Relaxed point defects in GaAs3In2Mg3Se3 (Pmm2)

Each is one defect in a periodic cell, named by the atoms that it adds and removes. Nearby atoms may have rearranged, and its site needn't be the most stable one. Unless it was free, the lattice is the bulk crystal's, which may come from another functional.

One Se vacancy (As12Ga4In8Mg12Se11, charge -2), relaxed in r2SCAN:
47
Lattice="-8.4168 0 5.9491 8.4168 0 5.9491 0 12.6952 0" pbc="T T T"
Ga -0.014 0.001 0.144
Mg 0.064 8.434 0.327
Mg 0.456 4.103 0.701
As 2.049 12.662 1.532
Se -2.003 4.234 1.789
Se -2.087 8.432 1.796
Se 2.15 8.4 1.828
In 1.808 2.348 2.807
Mg 2.33 6.025 2.921
In 2.074 10.703 3.23
In -2.126 10.762 3.216
Mg -2.004 6.314 3.302
In -2.152 2.028 3.374
As 3.972 2.12 4.632
Se 0.183 6.247 4.655
Se -4.118 6.381 4.736
As 0.018 2.031 4.814
Se 4.216 6.305 4.795
As -4.207 10.628 4.802
As -0.033 10.583 4.796
As 4.168 10.593 4.812
As -4.295 2.228 4.931
Ga 4.141 0.062 6.008
Ga -4.283 0.041 6.109
Ga -0.047 12.678 6.105
Mg -0.012 4.188 6.245
Mg 4.261 4.156 6.24
Mg 0.026 8.366 6.174
Mg 4.194 8.427 6.265
Mg -4.184 8.45 6.273
Mg -4.525 4.509 6.562
As -2.148 0.013 7.494
As 2.083 0.002 7.473
As 6.244 0.084 7.455
Se -2.136 4.286 7.756
Se 2.124 4.265 7.762
Se -2.052 8.352 7.768
Se 2.079 8.402 7.775
In 2.08 1.982 9.243
In -2.146 10.69 9.188
In 2.086 10.721 9.222
In -2.173 2.023 9.272
Mg 2.131 6.322 9.326
Mg -2.032 6.28 9.375
As -0.042 10.588 10.747
As -0.015 2.134 10.807
Se 0.086 6.218 10.882

One Se vacancy (As12Ga4In8Mg12Se11, charge -1, atomic moments summing to 0.4 μB), relaxed in r2SCAN:
47
Lattice="-8.4168 0 5.9491 8.4168 0 5.9491 0 12.6952 0" pbc="T T T"
Ga -0.013 12.68 0.143
Mg 0.033 8.433 0.349
Mg 0.257 4.062 0.6
As 2.063 0.014 1.525
Se -2.058 4.251 1.822
Se -2.115 8.419 1.821
Se 2.135 8.401 1.835
In 1.944 2.408 2.815
Mg 2.259 6.13 3.109
In 2.083 10.736 3.233
In -2.135 10.759 3.211
In -2.143 2.007 3.344
Mg -2.068 6.323 3.357
As 4.017 2.131 4.638
As 0.053 2.077 4.741
Se 0.129 6.276 4.698
Se -4.174 6.323 4.836
Se 4.231 6.313 4.805
As -4.212 10.61 4.798
As -0.031 10.594 4.774
As 4.193 10.604 4.779
As -4.28 2.173 4.894
Ga -0.011 0.007 6.049
Ga 4.14 0.055 5.989
Ga -4.272 0.013 6.098
Mg -0.009 4.188 6.242
Mg 4.241 4.167 6.247
Mg 0.031 8.408 6.205
Mg -4.182 8.455 6.294
Mg 4.193 8.454 6.259
Mg -4.422 4.323 6.525
As 6.24 0.07 7.435
As -2.12 0.023 7.451
As 2.088 0.003 7.452
Se -2.117 4.277 7.774
Se 2.113 4.271 7.764
Se -2.047 8.363 7.783
Se 2.092 8.402 7.783
In -2.159 1.995 9.247
In 2.089 1.98 9.214
In -2.112 10.713 9.169
In 2.087 10.723 9.212
Mg 2.128 6.324 9.337
Mg -2.018 6.291 9.383
As -0.012 2.089 10.768
As -0.03 10.579 10.751
Se 0.088 6.211 10.907

One As vacancy (As11Ga4In8Mg12Se12, charge +3), relaxed in r2SCAN:
47
Lattice="-8.4168 0 5.9491 8.4168 0 5.9491 0 12.6952 0" pbc="T T T"
Ga -0.004 12.692 0.043
Mg -0.002 4.259 0.323
Mg -0.003 8.463 0.324
Se -2.108 4.284 1.828
Se 2.105 4.286 1.826
Se -2.093 8.413 1.825
Se 2.085 8.415 1.825
In -2.585 1.956 2.893
In 2.585 1.964 2.894
In -2.151 10.67 3.232
In 2.151 10.673 3.23
Mg -2.139 6.375 3.382
Mg 2.134 6.378 3.382
As 0 10.611 4.711
As -4.214 2.096 4.848
As 4.215 2.098 4.849
Se -0.002 6.334 4.786
Se -4.212 6.398 4.827
Se 4.207 6.396 4.827
As -4.218 10.559 4.774
As 4.217 10.557 4.77
Ga -4.201 12.627 6.005
Ga 4.191 12.625 6.002
Mg -4.206 4.321 6.244
Mg 4.202 4.321 6.248
Mg -0.004 8.477 6.234
Mg -4.212 8.469 6.327
Mg 4.206 8.469 6.326
Ga -0.006 12.261 6.409
Mg -0.003 4.701 6.652
As -6.325 12.61 7.384
As 6.317 12.603 7.38
As -2.146 0.013 7.471
As 2.138 0.013 7.468
Se -2.164 4.274 7.82
Se 2.159 4.274 7.821
Se -2.08 8.424 7.753
Se 2.074 8.424 7.752
In -2.063 1.985 9.224
In 2.065 1.984 9.225
In -2.09 10.672 9.197
In 2.096 10.672 9.194
Mg -2.116 6.4 9.346
Mg 2.11 6.401 9.347
As 0.004 10.596 10.73
As -0.001 2.116 10.776
Se -0.003 6.348 10.769

One As vacancy (As11Ga4In8Mg12Se12, charge -3), relaxed in r2SCAN:
47
Lattice="-8.4168 0 5.9491 8.4168 0 5.9491 0 12.6952 0" pbc="T T T"
Mg 0.001 4.241 0.326
Mg 0.005 8.467 0.327
Ga 0.167 0.016 0.654
Se -2.134 4.234 1.824
Se 2.103 4.394 1.786
Se 2.103 8.318 1.784
Se -2.135 8.445 1.814
In 2.092 1.633 2.499
In 2.137 11.085 2.479
Mg -2.084 6.341 3.295
In -2.132 1.903 3.379
Mg 2.105 6.356 3.395
In -2.106 10.771 3.359
As 0.167 2.045 4.627
As 4.023 2.051 4.634
As 0.191 10.661 4.611
As 4.036 10.656 4.63
Se -4.186 6.337 4.769
Se 4.229 6.352 4.847
Se -0.016 6.353 4.851
As -4.205 10.668 4.937
As -4.234 1.997 4.962
Ga 0.061 0.002 6.011
Ga 4.149 0.004 6.015
Mg 0.015 4.111 6.212
Mg 4.196 4.115 6.218
Mg 0.021 8.598 6.209
Mg 4.194 8.59 6.21
Mg -4.215 4.228 6.279
Mg -4.21 8.451 6.273
Ga -4.354 12.663 6.59
As -1.989 0.008 7.495
As 2.104 0.003 7.502
As 6.198 12.691 7.485
Se 2.103 4.23 7.787
Se -2.075 4.252 7.763
Se -2.07 8.466 7.761
Se 2.105 8.467 7.784
Mg -2.121 6.36 9.237
In -2.097 1.931 9.323
In 2.097 1.934 9.325
Mg 2.103 6.349 9.264
In -2.075 10.787 9.333
In 2.113 10.763 9.32
Se -0.024 6.357 10.719
As 0.004 2.018 10.896
As 0.027 10.692 10.903

One As vacancy (As11Ga4In8Mg12Se12, charge +1), relaxed in r2SCAN:
47
Lattice="-8.4168 0 5.9491 8.4168 0 5.9491 0 12.6952 0" pbc="T T T"
Mg 0.012 4.231 0.423
Mg 0.009 8.465 0.422
Se -2.162 4.29 1.822
Se -2.163 8.418 1.825
Se 2.108 4.102 1.895
Se 2.102 8.598 1.898
In 2.118 1.541 3.125
In 2.111 11.164 3.123
In -2.071 2.039 3.252
Mg 2.107 6.35 3.306
In -2.076 10.667 3.26
Mg -2.143 6.353 3.398
As 0.068 2.066 4.732
As 4.153 2.076 4.743
As 0.067 10.631 4.736
As 4.15 10.627 4.733
As -4.213 2.118 4.814
Se 0.009 6.346 4.791
Se 4.205 6.353 4.79
As -4.22 10.588 4.821
Se -4.223 6.353 4.899
Ga -3.757 0.007 5.84
Ga 7.945 12.692 5.821
Ga 0.029 0.002 6.029
Ga 4.183 0.001 6.027
Mg 0.058 4.214 6.236
Mg 4.155 4.227 6.239
Mg 0.058 8.478 6.235
Mg 4.153 8.483 6.239
Mg -4.216 4.236 6.369
Mg -4.221 8.467 6.372
As 2.108 0.002 7.424
As -1.989 0 7.502
As 6.189 0.004 7.507
Se -2.044 4.281 7.77
Se 2.105 4.267 7.817
Se -2.044 8.408 7.765
Se 2.104 8.432 7.817
In 2.11 1.944 9.179
In -2.128 2.033 9.206
In -2.133 10.659 9.195
In 2.106 10.754 9.179
Mg -2.061 6.346 9.344
Mg 2.105 6.35 9.364
As 0.015 2.114 10.764
As 0.007 10.577 10.757
Se 0.017 6.347 10.85

One As vacancy (As11Ga4In8Mg12Se12, charge -1), relaxed in r2SCAN:
47
Lattice="-8.4168 0 5.9491 8.4168 0 5.9491 0 12.6952 0" pbc="T T T"
Mg -0.131 8.35 0.345
Mg 0.116 4.127 0.391
Ga -0.031 12.297 0.458
Se -2.055 4.294 1.815
Se 2.249 4.27 1.824
Se 1.959 8.431 1.827
Se -2.276 8.53 1.834
In 2.654 1.602 2.681
In 1.564 11.098 2.671
In -1.943 1.95 3.223
Mg -2.123 6.41 3.317
Mg 2.105 6.349 3.356
In -2.32 10.797 3.467
As 0.377 1.959 4.464
As 3.833 10.738 4.465
As 4.27 2.111 4.766
As -4.042 2.243 4.779
Se -0.014 6.311 4.819
Se 4.227 6.39 4.816
Se -4.204 6.468 4.824
As -0.056 10.594 4.758
As -4.418 10.88 5.103
Ga 0.088 0.023 5.981
Ga 4.124 12.682 5.982
Mg 0.118 4.057 6.127
Mg 4.093 8.642 6.126
Mg 4.235 4.237 6.277
Mg -4.076 4.351 6.295
Mg -0.021 8.468 6.273
Mg -4.325 8.571 6.34
Ga -4.169 0.396 6.397
As 2.107 0.002 7.485
As -1.945 0.085 7.489
As 6.149 12.613 7.49
Se -1.932 4.169 7.782
Se 2.124 4.226 7.797
Se -2.151 8.406 7.757
Se 2.087 8.47 7.795
In -2.261 10.745 9.174
In 2.202 1.933 9.302
Mg -2.082 6.291 9.263
Mg 2.105 6.349 9.297
In 2.011 10.766 9.299
In -1.884 1.904 9.42
As -0.161 10.456 10.725
Se -0.003 6.231 10.774
As 0.214 1.816 11.055

One As vacancy (As11Ga4In8Mg12Se12, charge +2, atomic moments summing to 0.4 μB), relaxed in r2SCAN:
47
Lattice="-8.4168 0 5.9491 8.4168 0 5.9491 0 12.6952 0" pbc="T T T"
Mg -0.007 4.242 0.39
Mg -0.009 8.456 0.393
Se -2.146 4.303 1.82
Se -2.148 8.406 1.823
Se 2.106 4.182 1.856
Se 2.104 8.516 1.858
In -2.114 2.051 3.204
In -2.119 10.658 3.208
In 2.113 1.931 3.342
Mg 2.106 6.348 3.323
In 2.109 10.766 3.344
Mg -2.134 6.353 3.409
As -4.223 2.122 4.796
As -0.037 2.077 4.776
As 4.256 2.082 4.78
Se 0.014 6.348 4.792
Se 4.2 6.351 4.79
As -4.23 10.583 4.8
As -0.039 10.624 4.778
As 4.256 10.617 4.775
Se -4.222 6.351 4.878
Ga -3.742 0.006 5.78
Ga 7.933 12.693 5.768
Ga 0.02 0.004 6.05
Ga 4.183 0.001 6.043
Mg -4.198 4.245 6.34
Mg 0.044 4.251 6.261
Mg 4.168 4.256 6.26
Mg 0.044 8.446 6.258
Mg 4.167 8.446 6.262
Mg -4.2 8.457 6.34
As 2.106 0.002 7.409
As -2.007 0 7.485
As 6.204 0.006 7.486
Se -2.059 4.294 7.769
Se 2.107 4.265 7.803
Se -2.06 8.396 7.766
Se 2.104 8.434 7.803
In -2.086 10.647 9.148
In -2.083 2.044 9.156
In 2.111 1.952 9.156
In 2.107 10.748 9.155
Mg -2.069 6.346 9.356
Mg 2.106 6.35 9.35
As 0.026 2.118 10.746
As 0.02 10.576 10.741
Se 0.018 6.35 10.828

One As vacancy (As11Ga4In8Mg12Se12, charge -2, atomic moments summing to 0.5 μB), relaxed in r2SCAN:
47
Lattice="-8.4168 0 5.9491 8.4168 0 5.9491 0 12.6952 0" pbc="T T T"
Mg -0.076 4.307 0.327
Mg 0.071 8.532 0.363
Ga 0.07 0.266 0.55
Se -2.209 4.197 1.83
Se 2.019 4.335 1.806
Se -2.091 8.421 1.808
Se 2.188 8.386 1.805
In 1.773 1.645 2.645
In 2.46 11.095 2.607
Mg -2.107 6.311 3.304
In -2.003 10.763 3.265
In -2.254 1.903 3.439
Mg 2.106 6.36 3.368
As 0.299 10.714 4.524
As 3.926 2.008 4.553
As 0.021 2.088 4.717
As 4.177 10.623 4.708
Se -4.197 6.258 4.797
Se 4.229 6.332 4.825
Se -0.015 6.375 4.828
As -4.1 10.527 4.827
As -4.355 1.878 5.057
Ga 4.137 0.016 6.008
Ga 0.069 12.688 6.002
Mg 4.145 4.091 6.169
Mg 4.214 8.52 6.243
Mg 0.074 8.626 6.153
Mg -4.28 4.157 6.319
Mg -0.007 4.189 6.253
Mg -4.134 8.379 6.276
Ga -4.249 12.41 6.464
As 2.102 0 7.493
As 6.17 0.06 7.485
As -1.968 12.635 7.49
Se 2.096 4.228 7.791
Se -2.12 4.274 7.763
Se -1.994 8.498 7.761
Se 2.112 8.467 7.785
In -2.195 1.934 9.23
Mg -2.098 6.39 9.247
In 2.041 1.93 9.31
Mg 2.104 6.348 9.279
In 2.161 10.759 9.307
In -1.954 10.781 9.388
Se -0.012 6.429 10.746
As -0.101 2.15 10.792
As 0.141 10.806 10.997

One As vacancy (As11Ga4In8Mg12Se12, charge -4, atomic moments summing to 0.6 μB), relaxed in r2SCAN:
47
Lattice="-8.4168 0 5.9491 8.4168 0 5.9491 0 12.6952 0" pbc="T T T"
Mg 0.03 4.227 0.306
Mg 0.028 8.485 0.303
Ga 0.352 0.023 0.603
As -2.114 12.691 1.518
Se -2.095 4.257 1.809
Se 2.108 4.351 1.801
Se -2.096 8.424 1.805
Se 2.099 8.35 1.798
In 2.129 11.151 2.644
In 2.095 1.555 2.653
Mg -2.077 6.341 3.299
In -2.1 10.781 3.345
In -2.114 1.897 3.357
Mg 2.106 6.352 3.358
As 0.124 2.056 4.701
As 4.072 2.057 4.701
As 0.137 10.646 4.692
As 4.083 10.645 4.704
Se -4.193 6.341 4.76
Se -0.01 6.351 4.842
Se 4.223 6.351 4.84
As -4.228 2.024 4.891
As -4.211 10.653 4.878
Ga -0.002 0.001 6.071
Ga 4.208 0.003 6.077
Mg -0.014 4.13 6.231
Mg 4.227 4.13 6.231
Mg -0.013 8.575 6.23
Mg 4.226 8.57 6.23
Mg -4.237 4.214 6.254
Mg -4.238 8.47 6.254
Ga -4.54 12.672 6.538
As -2.094 0.008 7.473
As 2.102 0.002 7.491
Se -2.112 4.275 7.753
Se 2.106 4.262 7.752
Se -2.112 8.443 7.754
Se 2.105 8.436 7.751
Mg 2.105 6.349 9.25
Mg -2.128 6.359 9.245
In -2.105 1.922 9.303
In 2.1 1.952 9.283
In 2.108 10.745 9.282
In -2.091 10.797 9.313
Se -0.013 6.356 10.709
As 0.007 2.041 10.833
As 0.022 10.675 10.841

One Mg vacancy (As12Ga4In8Mg11Se12, charge -2), loosely relaxed in r2SCAN:
47
Lattice="-8.4168 0 5.9491 8.4168 0 5.9491 0 12.6952 0" pbc="T T T"
Ga 0 0.076 0.053
Mg 0.002 8.394 0.268
As -2.103 0.019 1.491
As 2.102 0.017 1.493
Se -2.031 4.256 1.766
Se 2.033 4.258 1.765
Se -2.103 8.41 1.823
Se 2.103 8.41 1.823
In -2.114 2.069 3.193
In 2.12 2.07 3.193
In -2.1 10.73 3.218
In 2.108 10.729 3.219
Mg -2.112 6.252 3.31
Mg 2.116 6.251 3.312
As -4.205 2.092 4.771
As 0.002 2.084 4.762
As 4.211 2.091 4.771
Se -4.203 6.332 4.81
Se 0.002 6.339 4.81
Se 4.208 6.333 4.81
As -4.2 10.604 4.783
As 0.003 10.594 4.778
As 4.206 10.604 4.783
Ga 0 0.005 6.049
Ga -4.21 0.018 6.068
Ga 4.207 0.018 6.067
Mg -4.272 4.207 6.323
Mg 0.001 4.206 6.273
Mg 4.278 4.207 6.321
Mg -4.215 8.45 6.261
Mg 0.001 8.453 6.269
Mg 4.216 8.45 6.262
As -2.094 0.015 7.452
As 2.094 0.016 7.454
Se -2.109 4.271 7.759
Se 2.113 4.269 7.757
Se -2.11 8.406 7.77
Se 2.109 8.407 7.77
In -2.092 10.722 9.186
In 2.099 10.722 9.186
In -2.02 1.982 9.251
In 2.023 1.982 9.253
Mg -2.033 6.323 9.354
Mg 2.04 6.32 9.351
As 0.003 10.61 10.749
Se 0.005 6.295 10.798
As 0 2.26 10.862

One Mg vacancy (As12Ga4In8Mg11Se12, charge -1, atomic moments summing to 0.5 μB), relaxed in r2SCAN:
47
Lattice="-8.4168 0 5.9491 8.4168 0 5.9491 0 12.6952 0" pbc="T T T"
Ga 0.001 12.661 0.2
Mg -0.003 8.376 0.287
As -2.123 0.016 1.529
As 2.125 0.015 1.528
Se -2 4.233 1.72
Se 1.998 4.235 1.723
Se -2.106 8.411 1.825
Se 2.103 8.414 1.823
In -2.086 2.088 3.193
In 2.097 2.088 3.192
In -2.102 10.707 3.238
In 2.111 10.709 3.238
Mg -2.093 6.236 3.285
Mg 2.094 6.241 3.286
As -4.154 2.114 4.81
As 0.005 2.101 4.778
As 4.164 2.116 4.806
Se -4.184 6.343 4.796
Se 0 6.34 4.805
Se 4.186 6.348 4.795
As -4.205 10.605 4.793
As 0.004 10.608 4.794
As 4.211 10.606 4.796
Ga -4.213 0.009 6.063
Ga 0.004 0.026 6.051
Ga 4.215 0.015 6.061
Mg -0.001 4.226 6.276
Mg -4.279 4.255 6.327
Mg 4.281 4.257 6.32
Mg -4.209 8.445 6.271
Mg 4.206 8.447 6.275
Mg -0.002 8.453 6.269
As -2.096 0.019 7.455
As 2.099 0.028 7.46
Se -2.115 4.306 7.766
Se 2.118 4.311 7.764
Se -2.106 8.425 7.782
Se 2.099 8.429 7.781
In -2.192 2.036 9.179
In 2.208 2.049 9.18
In -2.098 10.723 9.192
In 2.104 10.729 9.193
Mg -2.038 6.356 9.379
Mg 2.041 6.362 9.379
As 0.004 1.937 10.62
Se 0.002 6.269 10.817
As 0.003 10.604 10.75

One Ga vacancy (As12Ga3In8Mg12Se12, charge -3), loosely relaxed in r2SCAN:
47
Lattice="-8.4168 0 5.9491 8.4168 0 5.9491 0 12.6952 0" pbc="T T T"
Mg 0.002 4.148 0.239
Mg -0.001 8.546 0.238
Se -2.096 4.266 1.818
Se 2.098 4.27 1.82
Se -2.1 8.423 1.818
Se 2.095 8.427 1.819
In -2.136 1.852 3.209
In 2.141 1.855 3.207
In -2.137 10.836 3.209
In 2.141 10.842 3.206
Mg -2.106 6.344 3.319
Mg 2.107 6.349 3.321
As -4.209 2.076 4.791
As 0.002 2.076 4.759
As 4.212 2.073 4.791
Se -4.216 6.346 4.8
Se 0 6.347 4.805
Se 4.217 6.346 4.8
As -4.208 10.618 4.791
As 0.002 10.616 4.758
As 4.211 10.617 4.79
Ga -0.004 12.694 6.095
Ga -4.246 -0.001 6.167
Ga 4.241 12.693 6.169
Mg -4.222 4.196 6.264
Mg 0 4.191 6.251
Mg 4.224 4.194 6.263
Mg -4.224 8.498 6.264
Mg -0.001 8.503 6.251
Mg 4.221 8.497 6.264
As -6.45 0.003 7.311
As 6.441 12.691 7.317
As -2.098 -0.001 7.489
As 2.092 12.692 7.487
Se -2.106 4.279 7.748
Se 2.108 4.277 7.746
Se -2.109 8.415 7.747
Se 2.105 8.41 7.749
In -1.988 1.967 9.295
In 1.999 1.965 9.289
Mg -2.09 6.347 9.27
Mg 2.091 6.342 9.27
In -1.993 10.726 9.292
In 1.996 10.722 9.291
Se 0.001 6.347 10.751
As 0.008 1.91 10.909
As 0.001 10.784 10.909

One Ga vacancy (As12Ga3In8Mg12Se12, charge -2, atomic moments summing to 0.5 μB), relaxed in r2SCAN:
47
Lattice="-8.4168 0 5.9491 8.4168 0 5.9491 0 12.6952 0" pbc="T T T"
Mg 0.004 4.145 0.327
Mg -0.006 8.564 0.297
Se -2.105 4.259 1.828
Se 2.113 4.265 1.829
Se -2.108 8.43 1.819
Se 2.095 8.436 1.819
In -2.142 1.844 3.192
In 2.149 1.854 3.196
In -2.141 10.838 3.192
In 2.144 10.85 3.184
Mg -2.101 6.347 3.331
Mg 2.101 6.354 3.332
As 0.002 2.067 4.733
As 0.003 10.628 4.732
As -4.196 2.067 4.808
As 4.207 2.061 4.809
Se -4.204 6.344 4.818
Se -0.001 6.345 4.823
Se 4.204 6.348 4.818
As -4.206 10.632 4.799
As 4.204 10.631 4.797
Ga -0.004 -0.001 6.073
Ga -4.246 0 6.183
Ga 4.241 12.69 6.187
Mg -4.201 4.197 6.277
Mg -0.001 4.177 6.254
Mg 4.212 4.199 6.272
Mg -4.218 8.497 6.267
Mg -0.002 8.514 6.253
Mg 4.204 8.501 6.269
As -6.441 0.016 7.308
As 6.434 12.69 7.314
As -2.092 12.677 7.462
As 2.087 12.689 7.46
Se -2.093 4.265 7.781
Se 2.1 4.281 7.768
Se -2.106 8.4 7.759
Se 2.096 8.413 7.768
In -2.066 1.923 9.249
In 2.079 1.947 9.241
Mg -2.092 6.342 9.306
Mg 2.092 6.347 9.307
In -2.047 10.723 9.251
In 2.053 10.745 9.251
As 0.011 1.945 10.804
Se 0 6.342 10.805
As 0 10.785 10.818

One In vacancy (As12Ga4In7Mg12Se12, charge -3), relaxed in r2SCAN:
47
Lattice="-8.4168 0 5.9491 8.4168 0 5.9491 0 12.6952 0" pbc="T T T"
Ga 0.124 12.686 0.194
Mg 0.025 8.468 0.326
Mg 0.08 4.183 0.378
As -2.064 0.042 1.511
As 2.109 0.305 1.63
Se -2.104 4.25 1.804
Se 2.11 4.282 1.843
Se -2.099 8.41 1.817
Se 2.102 8.474 1.857
In 2.108 10.931 3.191
Mg -2.086 6.309 3.333
Mg 2.107 6.306 3.294
In -2.063 10.767 3.25
In -1.929 1.968 3.379
As 0.341 2.03 4.622
As 3.874 2.034 4.618
As -4.169 2.068 4.78
Se -4.196 6.336 4.806
Se 0.004 6.312 4.83
Se 4.209 6.314 4.831
As -4.182 10.599 4.785
As 0.035 10.64 4.815
As 4.178 10.641 4.817
Ga -0.027 0.121 6.055
Ga 4.239 0.125 6.054
Ga -4.325 12.687 6.143
Mg -0.008 4.041 6.197
Mg 4.224 4.043 6.196
Mg -0.008 8.47 6.241
Mg 4.215 8.472 6.244
Mg -4.28 4.185 6.325
Mg -4.236 8.467 6.275
As -2.138 0.039 7.462
As 2.106 12.688 7.455
Se 2.109 4.266 7.746
Se -2.098 4.254 7.753
Se -2.112 8.408 7.765
Se 2.102 8.4 7.762
In 2.108 1.966 9.219
In 2.108 10.735 9.213
In -2.14 10.764 9.2
In -2.271 1.97 9.324
Mg -2.118 6.31 9.284
Mg 2.105 6.311 9.294
As -0.032 2.066 10.729
As -0.02 10.599 10.734
Se -0.009 6.334 10.758

One In vacancy (As12Ga4In7Mg12Se12, charge -2, atomic moments summing to 0.5 μB), loosely relaxed in r2SCAN:
47
Lattice="-8.4168 0 5.9491 8.4168 0 5.9491 0 12.6952 0" pbc="T T T"
Ga 0.007 0.066 0.194
Mg 0.007 8.482 0.339
Mg 0.082 4.232 0.397
As -2.14 0.038 1.513
As 2.076 0.165 1.62
Se -2.133 4.243 1.781
Se -2.113 8.434 1.846
Se 2.103 8.47 1.847
Se 2.116 4.251 1.863
In -1.986 1.98 3.336
Mg -2.108 6.304 3.326
Mg 2.119 6.302 3.288
In -2.108 10.774 3.275
In 2.105 10.819 3.258
As 3.857 1.991 4.546
As 0.312 1.978 4.573
As -4.185 2.131 4.787
Se 0.002 6.309 4.799
Se 4.226 6.304 4.805
Se -4.202 6.361 4.815
As -0.003 10.582 4.816
As 4.212 10.593 4.814
As -4.224 10.658 4.854
Ga 0.021 0.045 6.029
Ga 4.201 0.084 6.012
Mg 4.208 4.033 6.14
Ga -4.22 0.088 6.16
Mg 0.048 4.072 6.154
Mg -4.268 4.241 6.343
Mg -0.001 8.431 6.268
Mg 4.214 8.433 6.259
Mg -4.217 8.484 6.288
As -2.074 0.06 7.473
As 2.11 12.68 7.46
Se -2.048 4.249 7.721
Se 2.122 4.246 7.733
Se -2.099 8.43 7.789
Se 2.108 8.416 7.786
In 2.1 1.967 9.209
In 2.106 10.742 9.23
In -2.106 10.771 9.216
In -2.234 2.006 9.316
Mg -2.09 6.305 9.275
Mg 2.111 6.308 9.289
As -0.022 2.127 10.739
Se 0.006 6.355 10.766
As 0.009 10.645 10.788

One interstitial Se atom (As12Ga4In8Mg12Se13, charge -2), loosely relaxed in r2SCAN:
49
Lattice="-8.4168 0 5.9491 8.4168 0 5.9491 0 12.6952 0" pbc="T T T"
Ga 0.103 0 0.249
Mg 0.003 4.274 0.358
Mg 0.003 8.417 0.357
As -2.106 12.694 1.493
As 2.181 12.693 1.611
Se 2.252 4.216 1.668
Se 2.254 8.475 1.662
Se -2.106 4.301 1.878
Se -2.108 8.388 1.877
Mg 2.455 6.347 3.086
In -2.102 1.959 3.233
In -2.099 10.733 3.232
In 2.138 2.043 3.286
In 2.142 10.647 3.283
Mg -2.104 6.346 3.571
Se -4.628 6.337 4.423
Se 0.42 6.353 4.417
As -4.19 2.119 4.793
As -0.018 2.127 4.796
Se 4.353 6.346 4.779
As -4.185 10.568 4.797
As -0.013 10.571 4.794
As 4.183 2.062 4.919
As 4.184 10.629 4.921
Ga -0.018 0 6.079
Ga -4.193 12.693 6.084
Mg -3.989 4.406 6.158
Mg -0.223 4.415 6.155
Se -2.1 6.345 6.242
Mg -3.987 8.276 6.153
Mg -0.221 8.283 6.157
Ga 4.1 12.693 6.196
Mg 4.203 4.274 6.304
Mg 4.2 8.416 6.305
As -2.105 0 7.492
Se 1.954 4.219 7.615
Se 1.953 8.472 7.62
As 2.026 12.692 7.559
Se -2.111 3.901 8.028
Se -2.109 8.785 8.029
Mg -2.107 6.343 9.02
Mg 1.754 6.344 9.042
In 2.071 2.044 9.232
In 2.077 10.648 9.234
In -2.103 1.793 9.403
In -2.099 10.899 9.404
Se -0.148 6.345 10.729
As 0.028 2.064 10.869
As 0.032 10.63 10.87

One interstitial Se atom (As12Ga4In8Mg12Se13, charge -1, atomic moments summing to 0.6 μB), loosely relaxed in r2SCAN:
49
Lattice="-8.4168 0 5.9491 8.4168 0 5.9491 0 12.6952 0" pbc="T T T"
Ga 0.095 0.003 0.249
Mg -0.004 4.264 0.345
Mg -0.003 8.425 0.346
As -2.106 -0.001 1.492
As 2.18 0.003 1.592
Se 2.22 4.222 1.684
Se 2.22 8.464 1.689
Se -2.106 4.293 1.858
Se -2.106 8.399 1.857
Mg 2.374 6.341 3.111
In -2.1 1.959 3.226
In -2.1 10.733 3.224
In 2.135 2.033 3.271
In 2.136 10.663 3.262
Mg -2.105 6.349 3.505
Se -4.529 6.345 4.472
Se 0.32 6.328 4.47
As -4.193 2.117 4.779
As -0.01 2.117 4.784
Se 4.309 6.348 4.769
As -4.194 10.578 4.775
As -0.007 10.579 4.775
As 4.177 2.058 4.904
As 4.17 10.629 4.905
Ga -4.218 12.694 6.053
Ga 0.006 12.693 6.056
Mg -4.043 4.367 6.178
Mg -0.175 4.362 6.188
Mg -4.047 8.333 6.171
Mg -0.159 8.328 6.163
Ga 4.112 12.692 6.19
Mg 4.209 4.264 6.292
Mg 4.207 8.425 6.295
Se -2.102 6.377 6.492
As -2.107 12.678 7.45
As 2.032 12.69 7.538
Se 1.987 4.22 7.636
Se 1.984 8.46 7.639
Se -2.114 3.825 7.949
Se -2.105 8.874 7.931
Mg -2.107 6.345 9.107
Mg 1.834 6.338 9.062
In 2.08 2.026 9.216
In 2.077 10.659 9.215
In -2.102 1.742 9.425
In -2.1 10.948 9.443
Se -0.104 6.345 10.717
As 0.039 2.058 10.851
As 0.042 10.633 10.86

One interstitial As atom (As13Ga4In8Mg12Se12, charge +1), relaxed in r2SCAN:
49
Lattice="-8.4168 0 5.9491 8.4168 0 5.9491 0 12.6952 0" pbc="T T T"
Mg 0.113 4.307 0.372
Mg -0.081 8.491 0.361
As 1.742 12.441 1.619
Se -2.052 4.333 1.751
Se 2.216 4.25 1.839
Se 1.961 8.336 1.914
Se -2.167 8.478 1.884
In 2.24 1.906 3.135
In -1.933 2.067 3.13
In -2.214 10.775 3.303
Mg 2.093 6.277 3.438
Mg -2.128 6.359 3.356
In 1.85 10.544 3.469
As -4.494 10.217 4.554
As 0.144 2.09 4.694
As -4.051 2.273 4.659
As 4.255 2.072 4.776
Se -4.229 6.283 4.801
Se -0.045 6.279 4.825
As 4.123 10.602 4.769
Se 4.201 6.339 4.874
As -0.228 10.59 4.995
Ga 0.184 0.069 6.043
Ga 8.248 12.614 5.989
Ga 4.231 12.676 6.044
Ga -3.5 0.565 6.156
Mg 0.059 4.175 6.279
Mg 4.201 4.203 6.287
Mg -4.098 4.271 6.325
Mg -4.362 8.312 6.337
Mg -0.133 8.353 6.311
Mg 4.185 8.483 6.291
As -4.664 11.314 6.734
As 2.195 12.688 7.445
As 6.258 0.011 7.456
As -1.668 0.266 7.645
Se 2.018 8.348 7.693
Se 2.126 4.214 7.811
Se -2.011 4.338 7.819
Se -2.23 8.393 7.777
In 1.821 10.647 9.045
In -2.303 10.769 9.034
In 2.143 1.92 9.221
Mg 2.089 6.328 9.3
In -1.932 2.19 9.39
Mg -2.114 6.39 9.38
As -0.208 10.556 10.656
Se 0.014 6.386 10.788
As 0.162 2.106 10.9
